Relaxed point defects in Nb3Te (Pm-3n)

Each is one defect in a periodic cell, named by the atoms that it adds and removes. Nearby atoms may have rearranged, and its site needn't be the most stable one. Unless it was free, the lattice is the bulk crystal's, which may come from another functional.

One interstitial H atom (HNb24Te8), relaxed in r2SCAN with the lattice free:
33
Lattice="-5.2746 -5.2798 -5.2746 -5.2746 -5.2798 5.2746 -5.2746 5.2798 5.2746" pbc="T T T"
Nb -6.615 -5.348 -2.665
H -5.272 -3.973 -2.665
Nb -5.272 -2.597 -1.322
Nb -7.914 -6.613 -0.032
Nb -7.899 -3.973 -0.038
Nb -7.906 -1.333 -0.024
Nb -2.639 -1.333 -0.024
Nb -10.547 -7.877 1.267
Nb -10.547 -2.662 1.291
Nb -5.272 -2.645 1.297
Nb -11.865 -5.283 2.61
Nb -9.229 -5.283 2.61
Nb -6.594 -5.292 2.61
Te -7.901 -2.668 2.61
Nb -9.204 -0.068 2.61
Nb -6.585 -0.02 2.61
Nb -3.96 -0.02 2.61
Nb -10.547 -2.662 3.928
Nb -5.272 -2.645 3.922
Nb -5.272 2.626 3.931
Nb -7.906 -1.333 5.243
Te -5.272 0.003 5.238
Nb -7.92 1.307 5.237
Te -10.547 -5.277 5.256
Nb -13.194 -3.973 5.257
Nb -7.899 -3.973 5.257
Te -10.547 -0.026 5.269
Nb -10.547 -2.654 6.562
Te -13.162 -2.64 7.884
Te -7.932 -2.64 7.884
Nb -9.225 -0.012 7.884
Te -7.919 2.611 7.884
Te -10.547 -0.026 10.499

One interstitial Co atom (CoNb48Te16), relaxed in r2SCAN with the lattice free:
65
Lattice="10.5894 0.0365 -0.0365 0.0365 10.5894 0.0365 -0.0365 0.0365 10.5894" pbc="T T T"
Te 10.586 0.04 -0.012
Nb 2.662 3.984 0.008
Nb 5.311 2.645 1.328
Nb 0.009 2.657 1.335
Nb 5.332 7.937 1.279
Nb 10.595 7.985 1.301
Nb 3.994 10.332 2.374
Nb 9.252 0.042 2.6
Nb 6.587 0.08 2.604
Te 2.573 2.746 2.573
Te 8.022 2.705 2.589
Nb 4.019 5.338 2.639
Nb 6.672 5.377 2.618
Nb 9.294 5.378 2.629
Te 7.955 8.019 2.634
Nb 1.336 5.311 2.662
Te 2.626 7.888 2.651
Nb 1.365 10.599 2.711
Nb 5.312 7.976 3.932
Co 3.958 1.362 3.957
Nb 10.571 2.717 3.982
Nb 5.577 2.982 3.957
Nb 10.595 8 3.957
Nb 7.933 1.424 5.275
Nb 2.675 3.991 5.31
Nb 7.973 4.077 5.295
Te 0.025 5.323 5.316
Te 5.3 5.426 5.324
Nb 2.637 6.657 5.313
Nb 7.974 6.699 5.285
Nb 2.641 9.323 5.276
Nb 7.943 9.33 5.288
Te 10.519 10.621 5.299
Te 5.378 10.568 5.377
Nb 2.338 1.362 5.576
Nb 5.24 2.715 6.586
Nb 10.532 2.737 6.635
Nb 5.289 8.003 6.615
Nb 10.58 8 6.612
Nb 3.896 0.044 7.932
Nb 6.579 0.067 7.906
Nb 9.211 0.071 7.936
Te 7.89 2.721 7.918
Nb 3.958 5.351 7.945
Nb 6.613 5.366 7.945
Nb 9.252 5.366 7.924
Te 2.635 7.991 7.926
Te 7.938 8.008 7.937
Te 2.615 2.73 8.021
Nb 1.302 5.351 7.96
Nb 1.28 10.613 8.008
Nb 5.285 7.972 9.246
Nb 5.278 2.719 9.252
Nb 10.531 2.726 9.257
Nb 10.58 8.021 9.252
Te 5.289 0.057 10.482
Nb 2.603 1.337 10.571
Nb 7.909 1.399 10.558
Nb 7.924 4.054 10.558
Te 5.28 5.331 10.585
Te 10.567 5.379 10.566
Nb 2.63 6.652 10.567
Nb 7.924 6.693 10.579
Nb 2.619 9.274 10.568
Nb 7.946 9.333 10.579

One interstitial Cl atom (ClNb48Te16), relaxed in r2SCAN with the lattice free:
65
Lattice="10.548 -0.0001 0 0.0001 10.7953 0 0 0 10.548" pbc="T T T"
Nb 2.638 1.352 0.003
Nb 7.941 1.352 0.003
Nb 2.682 9.426 0.017
Nb 7.898 9.426 0.017
Nb 0.016 3.159 1.22
Nb 5.29 2.707 1.291
Nb 0.016 8.025 1.306
Nb 5.29 8.081 1.291
Cl 0.016 1.352 2.625
Te 2.722 2.796 2.625
Te 7.858 2.796 2.625
Nb 3.981 5.379 2.625
Nb 6.599 5.379 2.625
Nb 1.335 5.474 2.625
Nb 9.245 5.474 2.625
Te 2.739 7.949 2.625
Te 7.841 7.949 2.625
Nb 1.421 10.34 2.625
Nb 9.159 10.34 2.625
Nb 3.989 10.794 2.625
Nb 6.591 10.794 2.625
Nb 0.016 8.025 3.945
Nb 5.29 2.707 3.96
Nb 0.016 3.159 4.03
Nb 5.29 8.081 3.959
Nb 2.638 1.352 5.248
Nb 7.941 1.352 5.248
Nb 2.682 9.426 5.234
Nb 7.898 9.426 5.234
Te 5.29 0.003 5.263
Nb 2.624 4.073 5.292
Nb 7.955 4.073 5.292
Te 5.29 5.386 5.271
Te 0.016 5.55 5.348
Nb 2.697 6.749 5.307
Nb 7.882 6.749 5.307
Te 0.016 10.702 5.331
Nb 0.016 2.705 6.598
Nb 5.29 2.686 6.582
Nb 0.016 8.12 6.591
Nb 5.29 8.111 6.585
Nb 3.973 0.017 7.899
Nb 6.607 0.017 7.899
Te 2.654 2.701 7.899
Te 7.926 2.701 7.899
Nb 1.35 5.417 7.899
Nb 3.976 5.388 7.899
Nb 6.604 5.388 7.899
Nb 9.23 5.417 7.899
Te 2.662 8.113 7.899
Te 7.918 8.113 7.899
Nb 1.351 10.792 7.899
Nb 9.229 10.792 7.899
Nb 0.016 2.705 9.2
Nb 5.29 2.686 9.216
Nb 0.016 8.12 9.208
Nb 5.29 8.111 9.214
Te 5.29 0.003 10.535
Nb 2.624 4.073 10.507
Nb 7.955 4.073 10.507
Te 5.29 5.386 10.527
Te 0.016 5.55 10.451
Nb 2.697 6.749 10.492
Nb 7.882 6.749 10.492
Te 0.016 10.702 10.467

One interstitial F atom (FNb48Te16), relaxed in r2SCAN with the lattice free:
65
Lattice="10.5413 0 0 0 10.6639 0 0 0 10.5413" pbc="T T T"
Nb 2.645 1.326 0.031
Nb 7.883 1.326 0.031
Nb 2.649 4.007 0.003
Nb 7.879 4.007 0.003
Te 10.535 5.315 0.011
Nb 2.617 9.309 0.035
Nb 7.912 9.309 0.035
Te 10.535 10.654 0.013
Nb 10.535 2.65 1.328
Nb 5.264 2.964 1.277
Nb 5.264 7.95 1.333
Nb 10.535 7.978 1.322
F 5.264 1.326 2.651
Te 2.593 2.683 2.651
Te 7.936 2.683 2.651
Nb 1.308 5.303 2.65
Nb 9.221 5.303 2.651
Nb 3.947 5.366 2.65
Nb 6.581 5.366 2.65
Te 2.578 7.904 2.65
Te 7.95 7.904 2.65
Nb 3.89 10.353 2.65
Nb 6.638 10.353 2.65
Nb 1.304 10.626 2.65
Nb 9.224 10.626 2.65
Nb 10.535 2.65 3.973
Nb 5.264 2.964 4.024
Nb 5.264 7.95 3.968
Nb 10.535 7.978 3.979
Nb 2.645 1.326 5.27
Nb 7.883 1.326 5.27
Nb 2.649 4.007 5.298
Nb 7.879 4.007 5.298
Te 10.535 5.315 5.29
Te 5.264 5.413 5.336
Nb 2.602 6.658 5.313
Nb 7.926 6.658 5.313
Nb 2.617 9.309 5.266
Nb 7.912 9.309 5.266
Te 5.264 10.633 5.322
Te 10.535 10.654 5.288
Nb 10.535 2.648 6.604
Nb 5.264 2.691 6.611
Nb 5.264 8.013 6.607
Nb 10.535 7.998 6.604
Nb 1.31 0.005 7.921
Nb 3.941 0.002 7.921
Nb 6.587 0.002 7.921
Nb 9.218 0.005 7.921
Te 2.626 2.662 7.921
Te 7.902 2.662 7.921
Nb 1.311 5.318 7.921
Nb 3.936 5.339 7.921
Nb 6.592 5.339 7.921
Nb 9.218 5.318 7.921
Te 2.625 8.001 7.921
Te 7.904 8.001 7.921
Nb 10.535 2.648 9.238
Nb 5.264 2.691 9.232
Nb 5.264 8.013 9.235
Nb 10.535 7.998 9.238
Te 5.264 5.413 10.506
Nb 2.602 6.658 10.53
Nb 7.926 6.658 10.53
Te 5.264 10.633 10.52

One interstitial B atom (BNb48Te16), relaxed in r2SCAN with the lattice free:
65
Lattice="10.5603 -0.0452 0.0621 -0.0452 10.6161 -0.0452 0.0621 -0.0452 10.5603" pbc="T T T"
Te 5.255 0.004 0.037
Nb 2.596 3.979 0.014
Te 5.237 5.306 0.011
Nb 2.589 9.273 0.007
Nb 7.861 9.284 0.008
Nb 2.468 1.318 0.181
Nb 10.318 2.92 1.219
Nb 5.32 2.637 1.34
Nb 0.011 7.954 1.298
Nb 5.289 7.953 1.316
B 0.679 1.318 1.969
Nb 9.337 0.005 2.644
Nb 1.305 5.298 2.593
Nb 6.599 5.298 2.643
Te 2.707 7.832 2.635
Te 7.937 7.953 2.641
Nb 4.01 10.55 2.647
Nb 6.655 -0.028 2.667
Te 7.901 2.643 2.683
Te 2.755 2.69 2.697
Nb 3.977 5.28 2.655
Nb 9.223 5.306 2.671
Nb 1.446 10.287 2.846
Nb 0.067 2.586 3.872
Nb -0.006 7.901 3.94
Nb 5.321 2.609 3.993
Nb 5.318 7.915 3.974
Te 0.024 5.253 5.227
Nb 2.705 1.253 5.305
Nb 7.967 1.273 5.304
Nb 2.657 3.922 5.302
Nb 7.955 3.932 5.302
Te 5.307 5.254 5.292
Nb 2.667 6.576 5.294
Nb 7.932 6.581 5.294
Nb 2.687 9.213 5.325
Nb 7.923 9.23 5.27
Te 10.543 10.519 5.325
Te 5.297 10.566 5.287
Nb 0.044 2.618 6.554
Nb 5.313 2.603 6.628
Nb 0.023 7.909 6.565
Nb 5.291 7.906 6.608
Nb 1.325 10.57 7.844
Nb 9.277 -0.063 7.949
Te 7.939 2.596 7.929
Nb 3.984 5.248 7.914
Nb 9.251 5.247 7.908
Nb 1.349 5.254 7.875
Nb 6.618 5.256 7.935
Te 2.654 7.901 7.926
Te 7.934 7.908 7.919
Nb 4.002 -0.052 7.983
Nb 6.643 -0.057 7.958
Te 2.673 2.587 7.954
Nb 10.578 2.611 9.216
Nb 5.312 7.914 9.241
Nb 10.571 7.881 9.249
Nb 5.288 2.597 9.269
Nb 7.901 3.949 10.539
Te 10.591 5.33 10.519
Nb 2.689 6.581 10.537
Te 10.529 10.471 10.471
Nb 7.966 1.293 10.566
Nb 7.932 6.586 10.558

One interstitial C atom (CNb48Te16), relaxed in r2SCAN with the lattice free:
65
Lattice="10.578 -0.0318 0.0405 -0.0317 10.5841 -0.0317 0.0404 -0.0317 10.578" pbc="T T T"
Nb 2.605 3.96 0.025
Nb 2.594 9.259 0.014
Nb 2.569 1.317 0.081
Nb 5.355 2.643 1.316
Nb 10.365 2.855 1.252
Nb 5.295 7.933 1.316
Nb 0.013 7.951 1.308
C 0.44 1.317 2.211
Nb 1.311 5.268 2.606
Nb 6.617 5.292 2.64
Te 2.7 7.834 2.643
Te 7.941 7.934 2.636
Nb 4 10.548 2.632
Nb 6.631 -0.014 2.66
Nb 9.294 -0.007 2.651
Te 2.821 2.684 2.67
Te 7.9 2.663 2.676
Nb 3.985 5.289 2.655
Nb 9.25 5.301 2.664
Nb 1.408 10.332 2.832
Nb 0.041 2.61 3.935
Nb -0.004 7.886 3.947
Nb 5.341 2.619 3.993
Nb 5.323 7.91 3.973
Te 5.335 -0.027 5.32
Nb 2.689 1.269 5.301
Nb 7.98 1.286 5.289
Nb 2.663 3.922 5.289
Nb 7.961 3.937 5.312
Te 0.024 5.254 5.256
Te 5.314 5.259 5.295
Nb 2.668 6.568 5.308
Nb 7.948 6.578 5.289
Nb 2.698 9.202 5.309
Nb 7.926 9.219 5.277
Te 10.562 10.492 5.337
Nb 0.031 2.617 6.598
Nb 5.318 2.613 6.629
Nb 0.02 7.895 6.58
Nb 5.296 7.901 6.612
Nb 1.343 10.544 7.842
Nb 9.277 -0.048 7.928
Te 2.674 2.604 7.948
Te 7.949 2.598 7.934
Nb 3.989 5.248 7.926
Nb 9.265 5.246 7.914
Nb 1.343 5.254 7.902
Nb 6.625 5.254 7.942
Te 2.656 7.898 7.938
Te 7.943 7.896 7.923
Nb 4.001 -0.034 7.975
Nb 6.641 -0.042 7.951
Nb 0.028 2.639 9.197
Nb 5.312 7.907 9.249
Nb 5.294 2.605 9.268
Nb 10.582 7.866 9.253
Te 10.568 10.472 10.417
Nb 7.929 3.954 10.54
Te 10.594 5.322 10.537
Te 5.322 -0.033 10.595
Nb 7.968 1.302 10.58
Te 5.3 5.257 10.581
Nb 2.684 6.578 10.554
Nb 7.929 6.587 10.569
Nb 7.949 9.233 10.575

One interstitial N atom (NNb48Te16), relaxed in r2SCAN with the lattice free:
65
Lattice="10.5723 0.0227 0.0056 0.0228 10.5905 0.0228 0.0056 0.0227 10.5723" pbc="T T T"
Te 10.551 0.024 0.005
Nb 2.625 1.315 0.006
Nb 7.905 1.343 0.025
Nb 2.659 3.968 0.028
Te 10.571 5.312 0.016
Nb 2.627 9.25 0.035
Nb 7.948 9.279 0.034
Nb 5.337 2.743 1.319
Nb 10.546 2.674 1.323
Nb 5.289 7.92 1.339
Nb 10.564 7.961 1.334
Nb 3.923 10.381 2.578
Nb 6.634 10.534 2.616
Te 2.509 2.686 2.659
Te 7.995 2.713 2.663
Nb 1.32 5.306 2.653
Nb 3.982 5.301 2.669
Nb 9.252 5.34 2.665
Nb 6.614 5.357 2.664
Te 2.6 7.87 2.656
Te 7.948 7.955 2.668
Nb 1.314 10.584 2.673
Nb 9.287 10.609 2.679
N 5.115 1.343 2.814
Nb 10.54 2.679 4
Nb 5.374 2.896 4.029
Nb 5.284 7.975 3.971
Nb 10.573 7.983 3.991
Nb 2.622 1.343 5.308
Nb 7.924 1.372 5.304
Nb 2.683 3.994 5.284
Nb 7.917 4.027 5.325
Te 10.582 5.326 5.303
Nb 2.622 6.638 5.331
Nb 7.967 6.666 5.324
Nb 2.669 9.283 5.27
Nb 7.925 9.308 5.293
Te 10.581 10.621 5.327
Te 5.297 5.407 5.352
Te 5.294 10.591 5.444
Nb 5.279 2.693 6.639
Nb 10.574 2.688 6.628
Nb 5.299 7.971 6.633
Nb 10.581 7.98 6.634
Nb 1.307 0.021 7.928
Nb 9.245 0.045 7.938
Te 2.631 2.678 7.944
Nb 1.324 5.32 7.944
Nb 9.258 5.331 7.947
Te 2.655 7.974 7.943
Nb 3.935 0.03 7.962
Nb 6.612 0.035 7.956
Te 7.931 2.685 7.951
Nb 3.968 5.317 7.951
Nb 6.624 5.339 7.961
Te 7.942 7.987 7.954
Nb 5.279 2.691 9.238
Nb 10.569 2.686 9.263
Nb 5.293 7.959 9.272
Nb 10.584 7.991 9.272
Te 5.295 10.587 10.529
Nb 7.924 4.02 10.577
Te 5.29 5.344 10.577
Nb 2.634 6.633 10.558
Nb 7.948 6.661 10.582

One interstitial He atom (HeNb48Te16), relaxed in r2SCAN with the lattice free:
65
Lattice="10.5623 0.0045 -0.005 0.0046 10.5623 -0.0049 -0.0049 -0.005 10.5622" pbc="T T T"
Te 0.031 5.255 0.001
Nb 7.957 6.585 -0.002
Nb 2.67 9.22 0.005
Te 5.301 10.551 -0.007
Nb 0.049 2.61 1.317
Nb 5.317 2.632 1.303
Nb 0.024 7.917 1.309
Nb 5.32 7.905 1.305
Te 2.747 2.704 2.549
Nb 1.346 10.406 2.494
Nb 3.979 0.005 2.643
Te 7.918 2.627 2.601
Nb 9.263 5.248 2.627
Nb 1.337 5.294 2.635
Nb 3.993 5.275 2.621
Nb 6.631 5.287 2.633
Te 2.695 7.875 2.627
Te 7.955 7.91 2.634
Nb 6.628 10.539 2.623
Nb 9.271 10.555 2.651
Nb 10.448 2.759 3.95
Nb 0.026 7.866 3.945
Nb 5.305 7.902 3.95
He 1.34 1.301 3.955
Nb 5.337 2.619 3.959
Nb 2.653 3.936 5.248
Nb 7.908 1.308 5.269
Nb 7.959 3.944 5.272
Te 0.018 5.285 5.303
Te 5.298 5.253 5.265
Nb 2.668 6.58 5.276
Nb 7.92 6.577 5.266
Nb 2.64 9.224 5.261
Nb 7.932 9.214 5.278
Te 5.332 10.513 5.273
Te 10.503 10.46 5.35
Nb 2.797 1.299 5.411
Nb 0.031 2.592 6.592
Nb 5.286 2.622 6.595
Nb 0.013 7.885 6.601
Nb 5.303 7.887 6.594
Te 2.665 2.647 7.942
Te 7.948 2.614 7.903
Nb 1.342 5.257 7.914
Nb 3.986 5.272 7.911
Nb 6.623 5.25 7.901
Nb 9.26 5.26 7.923
Te 2.657 7.906 7.906
Te 7.936 7.893 7.917
Nb 1.351 10.541 7.945
Nb 3.987 10.538 7.894
Nb 6.62 10.544 7.933
Nb 9.257 10.532 7.92
Nb 0.015 2.621 9.236
Nb 5.326 2.615 9.228
Nb 0.025 7.872 9.239
Nb 5.294 7.909 9.231
Nb 2.657 1.289 10.522
Nb 2.67 3.945 10.541
Nb 7.943 3.943 10.538
Te 5.31 5.266 10.544
Nb 2.658 6.583 10.529
Te 10.556 10.537 10.52
Nb 7.941 1.299 10.553
Nb 7.93 9.217 10.55

One interstitial Zn atom (Nb48Te16Zn), relaxed in r2SCAN with the lattice free:
65
Lattice="10.5872 0.049 -0.049 0.0492 10.6313 0.0209 -0.0492 0.0209 10.6313" pbc="T T T"
Te 10.603 5.342 0.001
Nb 2.729 6.577 0.065
Nb 5.356 2.529 1.206
Nb 10.538 2.668 1.258
Nb 5.369 8.037 1.299
Nb 10.561 7.995 1.288
Zn 3.965 4.605 1.927
Te 2.505 8.189 2.517
Nb 1.266 0.019 2.641
Nb 3.986 0.057 2.579
Nb 6.628 0.082 2.584
Nb 9.227 0.063 2.595
Te 7.914 2.728 2.614
Nb 9.258 5.346 2.618
Te 8.014 8.001 2.582
Te 2.52 2.534 2.652
Nb 1.386 5.329 2.715
Nb 6.543 5.394 2.651
Nb 3.965 6.316 3.637
Nb 5.2 2.744 3.899
Nb 10.546 2.685 3.936
Nb 5.59 8.279 3.938
Nb 10.545 8.004 3.988
Te 5.243 0.1 5.274
Nb 2.587 1.297 5.295
Nb 7.915 1.367 5.251
Nb 7.955 4.016 5.268
Te 10.502 5.309 5.273
Nb 7.971 6.716 5.276
Nb 2.708 9.251 5.296
Nb 7.967 9.367 5.3
Te 10.608 10.658 5.278
Nb 2.56 3.978 5.359
Te 5.424 5.196 5.511
Nb 2.339 6.616 5.6
Nb 5.238 2.628 6.601
Nb 10.534 2.672 6.6
Nb 5.221 7.974 6.572
Nb 10.549 8.027 6.64
Te 2.598 2.608 7.917
Te 7.901 2.675 7.915
Te 7.908 8.005 7.931
Nb 3.965 10.618 7.939
Nb 6.626 10.653 7.934
Nb 9.258 10.655 7.928
Nb 1.251 5.283 8.035
Nb 3.893 5.278 8.009
Nb 6.614 5.34 7.972
Nb 9.24 5.343 7.967
Nb 1.304 10.613 7.974
Te 2.637 7.973 8.053
Nb 5.251 2.636 9.236
Nb 10.529 2.688 9.244
Nb 5.293 7.994 9.25
Nb 10.552 7.999 9.271
Nb 2.524 3.905 10.481
Te 5.36 5.351 10.487
Nb 2.58 1.304 10.568
Nb 7.889 1.361 10.571
Nb 7.929 4.007 10.572
Nb 7.921 6.685 10.589
Nb 2.642 9.301 10.581
Nb 7.933 9.349 10.576
Te 5.282 10.617 10.561
Te 10.566 10.663 10.579
